Relaxed crystal structures

Zn3MnS4 (P3m1), relaxed in r2SCAN:
{"group": "P3m1", "cell": {"a": 3.825, "c": 12.655}, "sites": [["Zn", "1a", 0, 0, 0], ["Zn", "1a", 0, 0, 0.4919], ["Zn", "1b", "1/3", "2/3", 0.2459], ["Mn", "1b", "1/3", "2/3", 0.745], ["S", "1a", 0, 0, 0.307], ["S", "1a", 0, 0, 0.8152], ["S", "1b", "1/3", "2/3", 0.0609], ["S", "1b", "1/3", "2/3", 0.5542]]}

K6MnS4 (P63mc), relaxed in r2SCAN:
{"group": "P6_3mc", "cell": {"a": 9.866, "c": 7.661}, "sites": [["K", "6c", 0.1469, 0.8531, 0], ["K", "6c", 0.4711, 0.5289, 0.3223], ["Mn", "2b", "1/3", "2/3", 0.7066], ["S", "2b", "1/3", "2/3", 0.0279], ["S", "6c", 0.1963, 0.8037, 0.6075]]}

MgCr3VS8 (R3m), relaxed in r2SCAN:
{"group": "R3m", "cell": {"a": 7.093, "c": 16.828}, "sites": [["Mg", "3a", 0, 0, 0], ["Cr", "9b", 0.1622, 0.8378, 0.4538], ["V", "3a", 0, 0, 0.5966], ["S", "3a", 0, 0, 0.3766], ["S", "3a", 0, 0, 0.8594], ["S", "9b", 0.1464, 0.8536, 0.7053], ["S", "9b", 0.1724, 0.8276, 0.2025]]}

MgCr3VS8 (R3m), relaxed in HSE06:
{"group": "R3m", "cell": {"a": 7.106, "c": 16.774}, "sites": [["Mg", "3a", 0, 0, 0], ["Cr", "9b", 0.1631, 0.8369, 0.4538], ["V", "3a", 0, 0, 0.597], ["S", "3a", 0, 0, 0.3776], ["S", "3a", 0, 0, 0.8591], ["S", "9b", 0.1462, 0.8538, 0.7053], ["S", "9b", 0.1742, 0.8258, 0.2046]]}

Zn3MnS4 (I-42m), relaxed in r2SCAN:
{"group": "I-42m", "cell": {"a": 5.441, "c": 10.872}, "sites": [["Mn", "2a", 0, 0, 0], ["Zn", "2b", 0, 0, 0.5], ["Zn", "4d", 0, 0.5, 0.25], ["S", "8i", 0.2557, 0.2557, 0.1273]]}
